Relaxed structures from a DFT study of N on C's site at the C core of the basal 90° Shockley partial in SiC (P63mc)

They can include metastable forms and reference structures, such as a clean host or a free molecule. Learned potentials proposed many of the starting structures, and made any amorphous part.

The defect in the dipole's cell (C447NSi448, charge -1), relaxed in r2SCAN:
896
Lattice="19.5527 -20.1928 -1.5565 17.7566 20.1928 1.5522 0 0 12.3107" pbc="T T T"
C 8.884 -5.485 -0.05
Si 8.873 -2.352 -0.091
C 17.578 -17.965 -0.009
Si 19.371 -17.343 -0.002
C 19.455 -15.449 -0.005
Si 15.939 -14.792 -0.008
Si 21.245 -14.827 -0.004
C 15.969 -12.902 -0.01
C 21.284 -12.923 -0.009
Si 14.205 -12.269 -0.011
Si 19.513 -12.288 -0.009
Si 24.855 -12.317 -0.016
C 14.203 -10.396 -0.013
C 19.52 -10.396 -0.011
C 24.866 -10.403 -0.012
Si 12.427 -9.78 -0.014
Si 17.742 -9.762 -0.012
Si 23.085 -9.759 -0.011
Si 28.433 -9.767 -0.015
C 12.409 -7.906 -0.02
C 17.72 -7.871 -0.014
C 23.076 -7.847 -0.011
C 28.441 -7.835 -0.009
Si 8.883 -7.335 -0.03
Si 14.167 -7.269 -0.017
Si 19.489 -7.24 -0.013
Si 24.858 -7.202 -0.01
Si 30.234 -7.209 -0.016
C 14.123 -5.395 -0.019
C 19.436 -5.35 -0.015
C 24.83 -5.288 -0.006
C 30.259 -5.291 -0.02
Si 5.407 -4.808 -0.008
Si 10.627 -4.822 -0.034
Si 15.867 -4.739 -0.018
Si 21.201 -4.707 -0.014
Si 32.08 -4.691 -0.009
Si 26.619 -4.621 0.03
C 10.6 -2.965 -0.042
C 5.487 -2.925 0.002
C 15.765 -2.851 -0.017
C 21.088 -2.811 -0.018
C 32.161 -2.784 -0.013
Si 3.787 -2.238 0.025
Si 13.968 -2.239 -0.027
Si 19.265 -2.197 -0.016
Si 24.643 -2.117 0.008
Si 30.374 -2.108 -0.027
C 13.76 -0.358 -0.007
C 19.062 -0.312 -0.014
C 36.008 -0.304 0
C 26.565 -2.685 0.09
C 4.049 -0.349 0.086
Si 5.947 0.222 0.136
Si 27.171 0.538 0.369
Si 9.299 0.172 1.306
C 8.04 -3.058 1.428
Si 25.081 0.535 1.399
C 8.956 2.074 1.445
C 20.23 -17.981 1.542
C 22.12 -15.468 1.537
C 16.806 -15.431 1.531
Si 23.923 -14.858 1.531
Si 18.585 -14.808 1.532
C 13.326 -12.879 1.529
C 18.623 -12.911 1.53
C 23.955 -12.943 1.526
Si 16.856 -12.278 1.528
Si 22.18 -12.298 1.529
C 11.548 -10.405 1.526
C 16.859 -10.395 1.526
C 22.191 -10.397 1.528
C 27.54 -10.414 1.524
Si 9.772 -9.799 1.525
Si 15.083 -9.769 1.525
Si 20.409 -9.762 1.527
Si 25.761 -9.76 1.526
C 9.762 -7.935 1.515
C 15.061 -7.887 1.52
C 20.391 -7.862 1.526
C 25.762 -7.835 1.529
Si 11.522 -7.302 1.518
Si 16.821 -7.251 1.523
Si 22.167 -7.227 1.527
Si 27.549 -7.192 1.534
C 6.245 -5.464 1.53
C 11.495 -5.436 1.513
C 16.77 -5.367 1.521
C 22.119 -5.332 1.526
C 27.557 -5.271 1.546
Si 8.018 -4.887 1.484
Si 13.231 -4.768 1.516
Si 18.523 -4.723 1.523
Si 23.892 -4.678 1.53
Si 29.384 -4.658 1.533
C 13.147 -2.881 1.518
C 18.41 -2.831 1.522
C 23.777 -2.783 1.531
C 29.454 -2.76 1.534
Si 11.366 -2.281 1.501
Si 16.601 -2.212 1.522
Si 21.94 -2.175 1.525
Si 33.116 -2.174 1.531
C 11.102 -0.404 1.53
C 16.387 -0.328 1.536
C 21.698 -0.293 1.522
C 33.358 -0.281 1.504
Si 14.55 0.283 1.542
Si 19.897 0.328 1.528
Si 35.16 0.336 1.53
Si 29.926 0.395 1.525
C 14.383 2.179 1.531
C 19.73 2.221 1.531
C 24.914 2.387 1.548
Si 10.749 2.739 1.502
Si 16.152 2.819 1.53
Si 21.472 2.865 1.533
Si 31.858 2.896 1.546
C 10.686 4.649 1.526
C 5.25 4.689 1.545
C 16.07 4.712 1.534
C 21.399 4.75 1.541
C 31.921 4.782 1.545
Si 7.061 5.295 1.515
Si 12.468 5.306 1.53
Si 17.839 5.354 1.536
Si 23.149 5.405 1.549
Si 28.427 5.462 1.549
C 7.079 7.222 1.53
C 12.444 7.221 1.536
C 17.799 7.25 1.54
C 23.12 7.283 1.547
C 28.427 7.326 1.543
Si 10.655 7.846 1.535
Si 16.013 7.867 1.539
Si 21.343 7.888 1.543
Si 26.652 7.921 1.549
C 10.658 9.768 1.541
C 16.007 9.763 1.543
C 21.329 9.765 1.544
C 26.644 9.781 1.54
Si 14.229 10.399 1.543
Si 19.558 10.396 1.544
Si 24.868 10.389 1.543
C 14.25 12.307 1.548
C 19.57 12.286 1.548
C 24.866 12.257 1.541
Si 16.039 12.928 1.549
Si 21.346 12.9 1.548
C 2.882 -2.873 1.556
Si 6.356 -2.363 1.563
Si 27.661 -2.094 1.607
C 1.339 -0.318 1.561
Si 3.151 0.298 1.58
C 3.352 2.19 1.563
C 30.083 2.289 1.559
Si 5.186 2.784 1.559
Si 26.664 2.993 1.6
C 26.667 4.848 1.573
C 16.093 14.823 1.553
C 21.386 14.78 1.552
Si 17.89 15.449 1.556
C 18.001 17.345 1.564
Si 16.254 17.994 1.558
C 28.156 -0.239 1.737
C 6.715 -0.533 1.819
C 8.24 -0.545 2.594
C 8.875 -5.487 3.038
Si 10.611 -4.82 3.046
C 10.563 -2.93 3.047
Si 8.789 -2.366 2.95
Si 24.685 -2.121 3.04
C 24.416 -0.238 2.995
C 30.818 -0.249 3.016
Si 22.559 0.36 3.04
Si 7.938 2.708 2.995
C 7.954 4.634 3.037
C 17.573 -17.964 3.071
Si 19.367 -17.342 3.077
C 19.452 -15.448 3.073
Si 15.95 -14.779 3.07
Si 21.243 -14.824 3.073
C 15.976 -12.894 3.068
C 21.282 -12.921 3.069
Si 14.208 -12.271 3.068
Si 19.511 -12.288 3.069
Si 24.857 -12.318 3.063
C 14.205 -10.399 3.065
C 19.52 -10.396 3.067
C 24.867 -10.403 3.065
Si 12.43 -9.785 3.061
Si 17.741 -9.764 3.065
Si 23.085 -9.759 3.066
Si 28.432 -9.766 3.066
C 12.413 -7.915 3.053
C 17.719 -7.872 3.062
C 23.077 -7.848 3.066
C 28.441 -7.835 3.074
Si 8.882 -7.34 3.055
Si 14.169 -7.274 3.056
Si 19.488 -7.241 3.064
Si 24.859 -7.203 3.067
Si 30.234 -7.21 3.076
C 14.127 -5.398 3.052
C 19.434 -5.352 3.062
C 24.832 -5.292 3.066
C 30.261 -5.291 3.085
Si 5.402 -4.822 3.081
Si 15.868 -4.74 3.058
Si 21.198 -4.709 3.064
Si 32.086 -4.699 3.077
Si 26.622 -4.623 3.074
C 5.478 -2.947 3.104
C 15.763 -2.849 3.06
C 21.081 -2.816 3.062
C 32.181 -2.803 3.082
C 26.573 -2.69 3.077
Si 3.775 -2.25 3.1
Si 13.965 -2.242 3.06
Si 19.262 -2.198 3.061
Si 30.412 -2.112 3.071
C 3.956 -0.352 3.131
C 13.687 -0.363 3.105
C 19.05 -0.314 3.057
C 35.997 -0.302 3.081
Si 11.8 0.22 3.133
Si 0.502 0.32 3.103
Si 17.246 0.311 3.061
Si 32.562 0.361 3.055
C 6.063 2.126 3.091
C 11.661 2.12 3.072
C 17.075 2.205 3.065
C 22.359 2.247 3.074
C 32.71 2.256 3.079
C 27.528 2.378 3.147
Si 2.489 2.827 3.104
Si 13.453 2.778 3.071
Si 18.827 2.843 3.067
Si 24.074 2.93 3.097
Si 34.485 2.872 3.081
Si 29.278 3.001 3.094
C 13.378 4.679 3.071
C 18.744 4.731 3.074
C 24.034 4.802 3.098
C 29.301 4.853 3.083
Si 9.76 5.269 3.062
Si 15.157 5.332 3.074
Si 20.502 5.374 3.078
Si 25.785 5.447 3.106
Si 31.071 5.44 3.083
C 9.759 7.203 3.073
C 15.123 7.237 3.078
C 20.465 7.262 3.081
C 25.771 7.313 3.091
Si 7.979 7.855 3.072
Si 13.333 7.856 3.077
Si 18.684 7.877 3.079
Si 23.995 7.906 3.086
Si 29.311 7.925 3.082
C 13.332 9.765 3.082
C 18.672 9.764 3.082
C 23.984 9.772 3.082
Si 11.553 10.414 3.081
Si 16.898 10.398 3.082
Si 22.21 10.39 3.083
C 11.567 12.34 3.085
C 16.917 12.296 3.087
C 22.213 12.267 3.086
Si 13.365 12.949 3.085
Si 18.698 12.917 3.088
Si 23.986 12.867 3.081
C 13.41 14.85 3.088
C 18.75 14.806 3.093
Si 20.537 15.427 3.094
Si 15.22 15.466 3.091
C 15.325 17.365 3.094
Si 18.908 17.978 3.105
Si 5.751 0.234 3.188
Si 27.877 0.565 3.442
Si 8.314 0.203 4.357
C 8.046 -3.017 4.532
Si 29.969 0.541 4.474
C 8.792 2.075 4.527
C 20.228 -17.978 4.616
Si 22.038 -17.361 4.624
C 22.119 -15.465 4.612
C 16.804 -15.433 4.61
Si 23.922 -14.853 4.607
Si 18.584 -14.809 4.612
C 13.323 -12.886 4.607
C 18.623 -12.912 4.609
C 23.954 -12.941 4.603
Si 16.857 -12.278 4.608
Si 22.18 -12.298 4.607
C 11.551 -10.407 4.602
C 16.859 -10.395 4.605
C 22.191 -10.396 4.605
C 27.539 -10.415 4.602
Si 9.774 -9.806 4.602
Si 15.083 -9.769 4.603
Si 20.409 -9.761 4.605
Si 25.761 -9.759 4.605
C 9.765 -7.946 4.591
C 15.06 -7.886 4.598
C 20.393 -7.86 4.603
C 25.761 -7.834 4.607
Si 11.526 -7.316 4.588
Si 16.821 -7.252 4.6
Si 22.17 -7.225 4.604
Si 27.544 -7.183 4.613
C 6.252 -5.467 4.611
C 11.504 -5.455 4.577
C 16.77 -5.368 4.598
C 22.126 -5.327 4.603
C 27.534 -5.247 4.625
Si 8.016 -4.872 4.574
Si 13.243 -4.79 4.594
Si 18.524 -4.725 4.6
Si 23.904 -4.671 4.603
Si 29.338 -4.607 4.61
C 2.881 -2.868 4.639
C 13.177 -2.912 4.595
C 18.412 -2.833 4.599
C 23.812 -2.768 4.594
C 29.337 -2.632 4.606
Si 11.406 -2.359 4.612
Si 6.366 -2.302 4.639
Si 16.609 -2.214 4.597
Si 21.952 -2.174 4.594
Si 33.126 -2.175 4.613
C 16.412 -0.329 4.598
C 21.701 -0.293 4.568
C 33.358 -0.282 4.61
Si 14.596 0.287 4.603
Si 19.9 0.328 4.584
Si 35.157 0.337 4.623
Si 25.122 0.386 4.595
C 3.365 2.187 4.649
C 14.404 2.182 4.6
C 19.727 2.221 4.604
C 24.961 2.285 4.629
C 30.142 2.392 4.622
Si 10.685 2.677 4.593
Si 5.203 2.777 4.648
Si 16.165 2.824 4.604
Si 21.466 2.865 4.609
Si 31.892 2.938 4.62
C 10.656 4.616 4.606
C 5.256 4.684 4.628
C 16.076 4.715 4.61
C 21.397 4.751 4.616
C 26.665 4.835 4.649
C 31.941 4.811 4.621
Si 7.066 5.285 4.599
Si 12.453 5.291 4.608
Si 17.843 5.356 4.613
Si 23.143 5.417 4.625
Si 28.427 5.45 4.632
C 7.081 7.216 4.609
C 12.436 7.214 4.614
C 17.801 7.252 4.618
C 23.117 7.291 4.624
C 28.427 7.318 4.624
Si 10.653 7.849 4.612
Si 16.015 7.869 4.616
Si 21.341 7.89 4.621
Si 26.653 7.918 4.627
C 10.657 9.769 4.618
C 16.007 9.765 4.62
C 21.327 9.766 4.622
C 26.644 9.777 4.618
Si 14.229 10.402 4.62
Si 19.556 10.396 4.622
Si 24.868 10.386 4.621
C 14.25 12.31 4.624
C 19.568 12.285 4.626
C 24.865 12.253 4.619
Si 16.039 12.929 4.626
Si 21.343 12.896 4.626
C 16.092 14.824 4.63
C 21.381 14.775 4.633
Si 17.889 15.45 4.633
C 17.999 17.348 4.642
Si 16.25 17.994 4.636
Si 27.381 -2.066 4.672
C 6.566 -0.406 4.74
C 1.35 -0.318 4.653
Si 3.172 0.295 4.686
Si 26.67 2.974 4.674
C 11.013 -0.531 4.804
C 26.896 -0.233 4.797
C 9.475 -0.56 5.546
Si 8.973 -2.388 5.995
C 17.577 -17.964 6.147
Si 15.94 -14.793 6.148
C 15.97 -12.903 6.146
C 21.284 -12.922 6.147
Si 14.206 -12.271 6.144
Si 19.513 -12.288 6.146
Si 24.856 -12.318 6.142
C 14.204 -10.398 6.142
C 19.52 -10.395 6.144
C 24.867 -10.404 6.143
Si 12.429 -9.785 6.141
Si 17.742 -9.763 6.143
Si 23.085 -9.759 6.144
Si 28.433 -9.767 6.141
C 12.411 -7.913 6.135
C 17.719 -7.871 6.14
C 23.076 -7.847 6.144
C 28.441 -7.835 6.147
Si 8.883 -7.352 6.128
Si 14.169 -7.276 6.139
Si 19.489 -7.24 6.141
Si 24.858 -7.202 6.146
Si 30.234 -7.209 6.139
C 8.889 -5.507 6.105
C 14.129 -5.402 6.136
C 19.437 -5.351 6.139
C 24.83 -5.288 6.149
C 30.259 -5.291 6.136
Si 10.644 -4.884 6.135
Si 5.405 -4.812 6.149
Si 15.873 -4.744 6.138
Si 21.201 -4.707 6.14
Si 32.08 -4.691 6.146
C 10.655 -3.056 6.136
C 15.778 -2.855 6.138
C 21.09 -2.812 6.135
C 32.161 -2.784 6.142
Si 13.991 -2.248 6.138
Si 19.269 -2.198 6.136
Si 30.374 -2.108 6.128
C 13.803 -0.362 6.144
C 19.072 -0.312 6.132
C 24.237 -0.262 6.098
C 30.64 -0.216 6.081
Si 17.261 0.312 6.135
Si 22.493 0.35 6.121
Si 32.495 0.372 6.128
C 11.699 2.123 6.122
C 17.079 2.206 6.142
C 22.349 2.246 6.145
Si 7.961 2.712 6.117
Si 13.473 2.794 6.134
Si 18.831 2.842 6.146
C 7.962 4.638 6.137
C 13.387 4.69 6.145
Si 9.763 5.276 6.144
Si 15.163 5.338 6.148
Si 19.37 -17.342 6.155
C 19.455 -15.449 6.151
Si 21.245 -14.825 6.152
Si 26.619 -4.621 6.185
C 5.482 -2.929 6.162
C 26.565 -2.685 6.245
Si 3.784 -2.239 6.184
Si 24.643 -2.117 6.163
C 4.042 -0.347 6.248
C 36.005 -0.304 6.156
Si 12.002 0.227 6.182
Si 0.493 0.322 6.178
C 6.099 2.138 6.206
C 32.698 2.257 6.158
C 27.516 2.355 6.226
Si 24.068 2.934 6.151
Si 29.269 2.949 6.176
Si 34.481 2.868 6.163
C 18.746 4.73 6.152
C 24.03 4.803 6.157
C 29.294 4.822 6.169
Si 20.504 5.373 6.156
Si 25.784 5.444 6.18
Si 31.064 5.428 6.161
C 9.76 7.207 6.15
C 15.126 7.241 6.154
C 20.466 7.262 6.16
C 25.771 7.311 6.168
Si 7.979 7.854 6.151
Si 13.335 7.857 6.152
Si 18.685 7.878 6.158
Si 23.995 7.904 6.164
Si 29.312 7.925 6.16
C 13.334 9.764 6.157
C 18.672 9.765 6.161
C 23.983 9.769 6.16
Si 11.555 10.41 6.159
Si 16.898 10.398 6.16
Si 22.211 10.39 6.161
C 11.573 12.329 6.163
C 16.916 12.297 6.164
C 22.214 12.267 6.164
Si 13.368 12.946 6.165
Si 18.698 12.918 6.166
Si 23.989 12.864 6.161
C 13.415 14.846 6.17
C 18.749 14.807 6.172
Si 20.535 15.429 6.174
Si 15.223 15.465 6.17
C 15.331 17.363 6.175
Si 18.907 17.979 6.187
Si 5.927 0.24 6.322
Si 27.171 0.538 6.524
Si 9.441 0.19 7.401
C 8.068 -3.033 7.539
Si 8.028 -4.875 7.625
Si 25.08 0.534 7.555
C 8.983 2.081 7.59
C 20.23 -17.981 7.697
C 22.12 -15.468 7.693
C 16.806 -15.431 7.686
Si 23.923 -14.857 7.688
Si 18.585 -14.808 7.688
C 13.326 -12.879 7.684
C 18.623 -12.911 7.685
C 23.954 -12.944 7.683
Si 16.857 -12.278 7.683
Si 22.18 -12.298 7.685
C 11.55 -10.406 7.683
C 16.859 -10.396 7.681
C 22.191 -10.397 7.683
C 27.54 -10.415 7.68
Si 9.772 -9.802 7.683
Si 15.083 -9.771 7.681
Si 20.409 -9.762 7.683
Si 25.762 -9.76 7.682
C 9.764 -7.939 7.674
C 15.061 -7.889 7.678
C 20.391 -7.862 7.681
C 25.762 -7.836 7.684
Si 11.529 -7.318 7.681
Si 16.822 -7.253 7.679
Si 22.167 -7.228 7.682
Si 27.549 -7.192 7.69
C 6.254 -5.459 7.683
C 11.51 -5.463 7.68
C 16.773 -5.37 7.677
C 22.119 -5.332 7.681
C 27.556 -5.271 7.701
Si 13.242 -4.779 7.676
Si 18.527 -4.725 7.678
Si 23.892 -4.678 7.685
Si 29.384 -4.658 7.689
C 2.879 -2.874 7.71
C 13.176 -2.893 7.677
C 18.42 -2.834 7.676
C 23.778 -2.783 7.686
C 29.454 -2.76 7.69
Si 6.377 -2.355 7.704
Si 11.405 -2.304 7.666
Si 16.618 -2.214 7.678
Si 21.94 -2.176 7.681
Si 33.115 -2.174 7.687
C 11.207 -0.419 7.7
C 1.334 -0.318 7.716
C 16.434 -0.328 7.675
C 21.698 -0.293 7.677
C 33.357 -0.281 7.66
Si 3.143 0.301 7.739
Si 14.625 0.29 7.685
Si 19.898 0.327 7.682
Si 35.159 0.336 7.686
Si 29.926 0.395 7.681
C 3.352 2.194 7.72
C 14.403 2.185 7.676
C 19.729 2.221 7.686
C 30.083 2.289 7.715
C 24.913 2.386 7.703
Si 5.186 2.793 7.719
Si 10.772 2.752 7.663
Si 16.164 2.825 7.682
Si 21.471 2.865 7.688
Si 31.858 2.896 7.702
C 5.25 4.694 7.702
C 10.694 4.659 7.678
C 16.076 4.717 7.688
C 21.4 4.75 7.696
C 26.667 4.848 7.729
C 31.921 4.782 7.701
Si 7.064 5.288 7.68
Si 12.474 5.314 7.687
Si 17.843 5.357 7.691
Si 23.149 5.404 7.705
Si 28.427 5.461 7.704
C 7.081 7.218 7.689
C 12.446 7.226 7.691
C 17.802 7.252 7.696
C 23.12 7.283 7.703
C 28.428 7.325 7.699
Si 10.655 7.847 7.692
Si 16.015 7.87 7.695
Si 21.343 7.887 7.699
Si 26.652 7.918 7.705
C 10.658 9.769 7.697
C 16.007 9.765 7.698
C 21.329 9.764 7.7
C 26.644 9.778 7.697
Si 14.229 10.4 7.699
Si 19.558 10.396 7.7
Si 24.867 10.384 7.699
C 24.865 12.249 7.697
C 14.25 12.307 7.703
C 19.57 12.286 7.704
Si 16.039 12.928 7.704
Si 21.346 12.898 7.703
C 16.092 14.822 7.709
C 21.385 14.779 7.708
Si 17.888 15.449 7.712
C 17.997 17.345 7.721
Si 16.252 17.994 7.714
Si 27.661 -2.094 7.762
Si 26.664 2.992 7.756
C 6.765 -0.525 7.943
C 28.155 -0.239 7.892
C 8.325 -0.544 8.682
Si 8.825 -2.357 9.077
C 17.573 -17.964 9.227
Si 19.367 -17.342 9.232
C 19.452 -15.448 9.228
Si 15.95 -14.779 9.226
Si 21.243 -14.825 9.229
C 15.976 -12.895 9.224
C 21.282 -12.922 9.224
Si 14.208 -12.272 9.224
Si 19.511 -12.288 9.224
Si 24.858 -12.32 9.218
C 14.206 -10.399 9.222
C 19.52 -10.396 9.222
C 24.868 -10.405 9.221
Si 12.431 -9.785 9.222
Si 17.741 -9.764 9.221
Si 23.086 -9.76 9.222
Si 28.433 -9.766 9.221
C 12.415 -7.917 9.218
C 17.719 -7.872 9.219
C 23.077 -7.848 9.221
C 28.441 -7.835 9.23
Si 8.881 -7.329 9.209
Si 14.171 -7.273 9.216
Si 19.488 -7.241 9.22
Si 24.859 -7.203 9.223
Si 30.234 -7.21 9.231
C 8.876 -5.471 9.188
C 14.132 -5.4 9.213
C 19.435 -5.352 9.219
C 24.832 -5.292 9.222
C 30.261 -5.291 9.24
Si 5.407 -4.815 9.231
Si 10.62 -4.818 9.2
Si 15.873 -4.741 9.216
Si 21.199 -4.709 9.22
Si 32.086 -4.699 9.232
Si 26.622 -4.623 9.23
C 5.487 -2.943 9.241
C 10.577 -2.944 9.183
C 15.781 -2.853 9.215
C 21.083 -2.817 9.218
C 32.18 -2.803 9.238
C 26.573 -2.69 9.232
Si 3.781 -2.247 9.246
Si 13.991 -2.234 9.219
Si 19.265 -2.199 9.219
Si 24.684 -2.121 9.196
Si 30.412 -2.112 9.227
C 13.805 -0.351 9.21
C 19.055 -0.315 9.215
C 35.996 -0.302 9.237
C 24.414 -0.238 9.152
C 30.818 -0.249 9.172
Si 17.255 0.311 9.221
Si 22.556 0.359 9.197
Si 32.562 0.361 9.211
C 6.072 2.127 9.238
C 11.699 2.132 9.205
C 17.076 2.205 9.222
C 22.358 2.246 9.23
C 32.71 2.256 9.235
Si 7.96 2.663 9.162
Si 13.469 2.789 9.22
Si 18.828 2.843 9.224
Si 34.485 2.872 9.237
Si 29.278 3.001 9.249
C 7.965 4.609 9.199
C 13.39 4.689 9.224
C 18.745 4.731 9.23
C 29.301 4.853 9.239
Si 9.765 5.263 9.219
Si 15.164 5.338 9.229
Si 20.503 5.374 9.234
Si 31.071 5.44 9.239
C 9.759 7.2 9.228
C 15.127 7.242 9.233
C 20.465 7.263 9.237
C 25.771 7.313 9.248
Si 7.981 7.853 9.229
Si 13.335 7.857 9.234
Si 18.685 7.878 9.235
Si 23.995 7.905 9.242
Si 29.311 7.924 9.239
C 13.332 9.765 9.237
C 18.672 9.765 9.238
C 23.984 9.771 9.239
Si 11.553 10.414 9.237
Si 16.898 10.398 9.238
Si 22.211 10.391 9.239
C 11.567 12.341 9.241
C 16.917 12.296 9.242
C 22.215 12.269 9.241
Si 13.365 12.949 9.241
Si 18.698 12.917 9.244
Si 23.989 12.87 9.236
C 13.409 14.85 9.243
C 18.749 14.806 9.249
Si 20.535 15.427 9.25
Si 15.22 15.466 9.247
C 3.966 -0.351 9.271
Si 5.771 0.239 9.317
Si 11.953 0.225 9.253
Si 0.5 0.32 9.259
C 27.528 2.378 9.303
Si 2.489 2.827 9.26
Si 24.073 2.93 9.253
C 24.033 4.801 9.254
Si 25.784 5.447 9.262
C 15.324 17.365 9.25
Si 18.906 17.979 9.26
Si 27.876 0.565 9.598
Si 8.431 0.124 10.598
Si 29.969 0.541 10.629
C 9.764 -7.936 10.746
Si 11.524 -7.301 10.748
C 11.5 -5.437 10.739
Si 8.022 -4.842 10.726
Si 13.239 -4.77 10.746
C 8.056 -2.974 10.68
C 13.163 -2.901 10.742
C 23.811 -2.768 10.75
Si 11.384 -2.257 10.724
C 11.189 -0.452 10.72
C 21.698 -0.293 10.727
Si 19.895 0.327 10.746
C 8.823 2.019 10.711
Si 10.704 2.65 10.737
C 20.23 -17.979 10.77
C 22.12 -15.467 10.767
C 16.804 -15.433 10.765
Si 23.923 -14.857 10.761
Si 18.584 -14.809 10.767
C 13.323 -12.886 10.763
C 18.622 -12.912 10.764
C 23.954 -12.943 10.757
Si 16.856 -12.278 10.764
Si 22.18 -12.299 10.762
C 11.549 -10.405 10.76
C 16.859 -10.395 10.761
C 22.191 -10.397 10.761
C 27.539 -10.416 10.756
Si 9.773 -9.799 10.757
Si 15.083 -9.768 10.759
Si 20.409 -9.761 10.76
Si 25.762 -9.76 10.759
C 15.061 -7.885 10.757
C 20.393 -7.861 10.759
C 25.761 -7.834 10.762
Si 16.822 -7.251 10.757
Si 22.17 -7.225 10.76
Si 27.544 -7.183 10.768
C 6.258 -5.453 10.763
C 16.771 -5.368 10.756
C 22.126 -5.327 10.759
C 27.534 -5.247 10.78
Si 18.524 -4.724 10.757
Si 23.903 -4.671 10.759
Si 29.338 -4.607 10.765
C 2.887 -2.867 10.789
C 18.414 -2.833 10.758
C 29.336 -2.632 10.762
Si 6.362 -2.281 10.774
Si 16.61 -2.214 10.758
Si 21.951 -2.173 10.751
Si 33.126 -2.175 10.768
Si 27.38 -2.066 10.828
C 6.566 -0.399 10.832
C 1.356 -0.319 10.805
C 16.418 -0.329 10.763
C 33.358 -0.282 10.766
Si 3.183 0.292 10.833
Si 14.601 0.285 10.762
Si 35.157 0.337 10.779
Si 25.121 0.386 10.751
C 3.369 2.184 10.801
C 14.404 2.182 10.759
C 19.724 2.22 10.762
C 24.961 2.285 10.784
C 30.141 2.392 10.778
Si 5.21 2.769 10.799
Si 16.163 2.822 10.762
Si 21.464 2.865 10.766
Si 31.892 2.939 10.776
Si 26.67 2.974 10.83
C 10.661 4.605 10.756
C 5.258 4.679 10.782
C 16.077 4.715 10.766
C 21.396 4.751 10.773
C 26.665 4.835 10.804
C 31.941 4.811 10.776
Si 7.071 5.276 10.752
Si 12.455 5.287 10.762
Si 17.843 5.356 10.77
Si 23.142 5.417 10.781
Si 28.427 5.451 10.787
C 7.083 7.211 10.763
C 12.437 7.212 10.768
C 17.802 7.252 10.773
C 23.116 7.291 10.78
C 28.427 7.319 10.78
Si 10.654 7.846 10.767
Si 16.015 7.869 10.773
Si 21.341 7.891 10.777
Si 26.652 7.919 10.783
C 10.658 9.768 10.774
C 16.008 9.765 10.776
C 21.328 9.768 10.778
C 26.644 9.778 10.775
Si 14.229 10.402 10.776
Si 19.557 10.397 10.778
Si 24.869 10.389 10.776
C 14.25 12.31 10.78
C 19.57 12.286 10.782
C 24.866 12.258 10.774
Si 16.039 12.929 10.781
Si 21.346 12.899 10.781
C 16.092 14.824 10.785
C 21.385 14.777 10.786
Si 17.889 15.45 10.789
C 17.998 17.348 10.797
Si 16.25 17.994 10.792
C 26.896 -0.233 10.952
N 8.818 -0.614 12.155
C 30.641 -0.216 12.236
C 24.237 -0.262 12.254
Si 11.912 0.219 12.25
Si 0.499 0.321 12.331
Si 17.243 0.311 12.304
Si 22.493 0.35 12.277
Si 32.495 0.372 12.283
C 11.688 2.126 12.281
C 17.072 2.204 12.304
C 22.349 2.246 12.3
C 32.698 2.258 12.314
Si 7.958 2.698 12.269
Si 2.487 2.829 12.332
Si 13.46 2.784 12.291
Si 18.827 2.84 12.304
Si 24.068 2.934 12.306
Si 29.269 2.949 12.332
Si 34.481 2.869 12.318
C 7.963 4.629 12.289
C 13.384 4.684 12.301
C 18.744 4.729 12.309
C 24.031 4.803 12.312
C 29.294 4.822 12.325
Si 9.765 5.266 12.293
Si 15.16 5.334 12.304
Si 20.502 5.372 12.312
Si 25.784 5.445 12.336
Si 31.064 5.429 12.317
C 9.761 7.201 12.305
C 15.125 7.239 12.309
C 20.465 7.262 12.315
C 25.771 7.312 12.324
Si 7.98 7.852 12.303
Si 13.334 7.854 12.307
Si 18.684 7.877 12.314
Si 23.995 7.906 12.319
Si 29.311 7.926 12.316
C 13.334 9.762 12.312
C 18.672 9.765 12.316
C 23.984 9.772 12.316
Si 11.555 10.409 12.313
Si 16.898 10.398 12.316
Si 22.212 10.393 12.317
C 11.573 12.329 12.319
C 16.917 12.297 12.32
C 22.218 12.272 12.319
Si 13.368 12.946 12.321
Si 18.699 12.918 12.321
Si 23.993 12.875 12.315
C 13.415 14.846 12.325
C 18.751 14.808 12.326
Si 20.538 15.431 12.328
Si 15.223 15.465 12.326
C 15.331 17.363 12.331
Si 18.911 17.979 12.339
C 6.102 2.128 12.357
C 27.517 2.355 12.381
